Relaxed structures: P213 RuGe(100) on P42/mnm SnO2(100)

2 cells of RuGe(100) on 3 of SnO2(100), with [010] along [010]; the film is strained by −0.7% and −1.9% in the plane and +2.0% along its normal. The learned potential PET-MAD placed the film on the substrate, for up to three pairs of terminations. DFT then relaxed up to 6 Å on each side of the interface, with the rest of the substrate held and the rest of the film rigid, and the same atoms of each slab alone.

The interface (40 Ge, 48 O, 40 Ru and 24 Sn atoms), relaxed in r2SCAN+rVV10:
152
Lattice="0 4.7519 0 -9.6145 0 0 0 0 56" pbc="T T F"
O -6.41 1.725 6.614
O -3.206 1.725 6.614
O -0.001 1.725 6.614
Sn -8.013 2.321 7.649
Sn -4.808 2.321 7.649
Sn -1.603 2.321 7.649
O -6.41 3.425 8.508
O -3.205 3.425 8.508
O 0 3.425 8.508
O -8.013 0.973 9.166
O -4.809 0.973 9.166
O -1.604 0.973 9.166
Sn -6.411 0.005 10.05
Sn -3.206 0.005 10.05
Sn -0.001 0.005 10.05
O -8.013 3.822 10.958
O -4.809 3.822 10.958
O -1.604 3.822 10.958
O -6.41 1.451 11.51
O -3.205 1.451 11.51
O 0 1.451 11.51
Sn -8.012 2.376 12.422
Sn -4.807 2.376 12.422
Sn -1.602 2.376 12.422
O -6.41 3.3 13.346
O -3.205 3.3 13.346
O 0 3.3 13.346
O -8.012 0.923 13.875
O -4.807 0.923 13.875
O -1.602 0.923 13.875
Sn -6.41 0 14.798
Sn -3.205 0 14.798
Sn 0 0 14.798
O -8.012 3.828 15.722
O -4.807 3.828 15.722
O -1.602 3.828 15.722
O -6.41 1.452 16.251
O -3.205 1.452 16.251
O 0 1.452 16.251
Sn -8.012 2.376 17.174
Sn -4.807 2.376 17.174
Sn -1.602 2.376 17.174
O -6.41 3.3 18.098
O -3.205 3.3 18.098
O 0 3.3 18.098
O -8.012 0.923 18.627
O -4.807 0.923 18.627
O -1.602 0.923 18.627
Sn -6.41 0 19.55
Sn -3.205 0 19.55
Sn 0 0 19.55
O -8.012 3.834 20.471
O -4.799 3.842 20.464
O -1.612 3.83 20.494
O -6.422 1.438 21.003
O -3.195 1.471 21.002
O -0.003 1.485 20.959
Sn -8.031 2.364 21.907
Sn -4.801 2.39 21.879
Sn -1.588 2.367 21.969
O -6.404 3.297 22.779
O -9.595 3.281 22.861
O -3.226 3.242 22.952
O -1.538 0.721 23.231
O -4.843 0.887 23.267
O -8.135 0.914 23.409
Sn -6.465 0.038 24.166
Sn -3.226 0.1 24.266
Sn -0.067 4.604 24.45
O -1.4 2.775 25.147
O -7.803 3.492 25.091
O -4.987 3.861 25.286
Ru -7.5 1.615 26.187
Ge -5.101 2.231 26.194
Ru -2.767 1.488 26.429
Ge -0.314 2.429 26.563
Ge -7.575 4.058 27.061
Ru -0.241 0.123 27.34
Ge -2.839 3.932 27.327
Ru -5.12 0.079 27.404
Ru -6.263 2.505 28.565
Ge -3.721 1.54 28.836
Ru -1.425 2.547 28.769
Ge -8.493 1.531 28.87
Ge -6.122 4.721 29.649
Ge -1.258 0.051 29.678
Ru -8.637 3.784 29.863
Ru -3.88 3.761 29.858
Ru -7.451 1.388 31.122
Ru -2.683 1.39 31.131
Ge -5.231 2.372 31.323
Ge -0.422 2.385 31.317
Ge -7.635 3.902 32.119
Ge -2.828 3.902 32.119
Ru -5.066 0.144 32.312
Ru -0.259 0.144 32.312
Ru -6.28 2.501 33.589
Ru -1.473 2.501 33.589
Ge -8.532 1.492 33.813
Ge -3.725 1.492 33.813
Ge -6.103 4.738 34.584
Ge -1.295 4.738 34.584
Ru -8.67 3.748 34.781
Ru -3.863 3.748 34.781
Ru -7.458 1.385 36.058
Ru -2.651 1.385 36.058
Ge -5.209 2.397 36.276
Ge -0.401 2.397 36.276
Ge -7.635 3.902 37.057
Ge -2.828 3.902 37.057
Ru -5.066 0.144 37.25
Ru -0.259 0.144 37.25
Ru -6.28 2.501 38.527
Ru -1.473 2.501 38.527
Ge -8.532 1.492 38.752
Ge -3.725 1.492 38.752
Ge -6.103 4.738 39.522
Ge -1.295 4.738 39.522
Ru -8.67 3.748 39.72
Ru -3.863 3.748 39.72
Ru -7.458 1.385 40.997
Ru -2.651 1.385 40.997
Ge -5.209 2.397 41.215
Ge -0.401 2.397 41.215
Ge -7.635 3.902 41.996
Ge -2.828 3.902 41.996
Ru -5.066 0.144 42.189
Ru -0.259 0.144 42.189
Ru -6.28 2.501 43.466
Ru -1.473 2.501 43.466
Ge -8.532 1.492 43.69
Ge -3.725 1.492 43.69
Ge -6.103 4.738 44.461
Ge -1.295 4.738 44.461
Ru -8.66 3.742 44.675
Ru -3.853 3.742 44.675
Ru -7.483 1.364 45.935
Ru -2.675 1.364 45.935
Ge -5.239 2.36 46.11
Ge -0.432 2.36 46.11
Ge -7.607 3.87 46.968
Ge -2.8 3.87 46.968
Ru -5.109 0.107 47.055
Ru -0.302 0.107 47.055
Ru -6.197 2.375 48.397
Ru -1.389 2.375 48.397
Ge -8.539 1.57 48.642
Ge -3.731 1.57 48.642
Ru -8.554 3.943 49.298
Ru -3.747 3.943 49.298
Ge -6.153 4.675 49.395
Ge -1.346 4.675 49.395

The strained slab of P213 RuGe(100) alone (40 Ge and 40 Ru atoms), relaxed in r2SCAN+rVV10:
80
Lattice="0 4.7519 0 -9.6145 0 0 0 0 38.4" pbc="T T F"
Ge -5.254 2.27 7.698
Ge -0.447 2.27 7.698
Ru -7.661 1.58 7.792
Ru -2.854 1.58 7.792
Ge -7.512 3.965 8.357
Ge -2.705 3.965 8.357
Ru -5.065 4.744 8.716
Ru -0.258 4.744 8.716
Ru -6.218 2.507 10.037
Ru -1.411 2.507 10.037
Ge -8.523 1.536 10.125
Ge -3.715 1.536 10.125
Ge -6.095 0.005 10.97
Ge -1.288 0.005 10.97
Ru -8.659 3.759 11.165
Ru -3.851 3.759 11.164
Ru -7.478 1.371 12.433
Ru -2.671 1.371 12.433
Ge -5.228 2.364 12.616
Ge -0.42 2.364 12.616
Ge -7.639 3.886 13.424
Ge -2.832 3.886 13.424
Ru -5.07 0.128 13.617
Ru -0.263 0.128 13.617
Ru -6.284 2.485 14.894
Ru -1.477 2.485 14.894
Ge -8.537 1.476 15.118
Ge -3.729 1.476 15.118
Ge -6.107 4.722 15.889
Ge -1.299 4.722 15.889
Ru -8.674 3.732 16.087
Ru -3.867 3.732 16.087
Ru -7.462 1.369 17.364
Ru -2.655 1.369 17.364
Ge -5.213 2.381 17.582
Ge -0.406 2.381 17.582
Ge -7.639 3.886 18.363
Ge -2.832 3.886 18.363
Ru -5.07 0.128 18.556
Ru -0.263 0.128 18.556
Ru -6.284 2.485 19.833
Ru -1.477 2.485 19.833
Ge -8.537 1.476 20.057
Ge -3.729 1.476 20.057
Ge -6.107 4.722 20.828
Ge -1.299 4.722 20.828
Ru -8.674 3.732 21.025
Ru -3.867 3.732 21.025
Ru -7.462 1.369 22.302
Ru -2.655 1.369 22.302
Ge -5.213 2.381 22.521
Ge -0.406 2.381 22.521
Ge -7.639 3.886 23.301
Ge -2.832 3.886 23.301
Ru -5.07 0.128 23.494
Ru -0.263 0.128 23.494
Ru -6.284 2.485 24.771
Ru -1.477 2.485 24.771
Ge -8.537 1.476 24.996
Ge -3.729 1.476 24.996
Ge -6.107 4.722 25.767
Ge -1.299 4.722 25.767
Ru -8.664 3.726 25.98
Ru -3.857 3.726 25.98
Ru -7.487 1.348 27.24
Ru -2.68 1.348 27.24
Ge -5.243 2.344 27.416
Ge -0.436 2.344 27.416
Ge -7.611 3.854 28.274
Ge -2.804 3.854 28.274
Ru -5.113 0.091 28.361
Ru -0.306 0.091 28.361
Ru -6.201 2.359 29.702
Ru -1.393 2.359 29.702
Ge -8.543 1.554 29.947
Ge -3.736 1.554 29.947
Ru -8.559 3.927 30.604
Ru -3.751 3.927 30.604
Ge -6.157 4.659 30.701
Ge -1.35 4.659 30.701
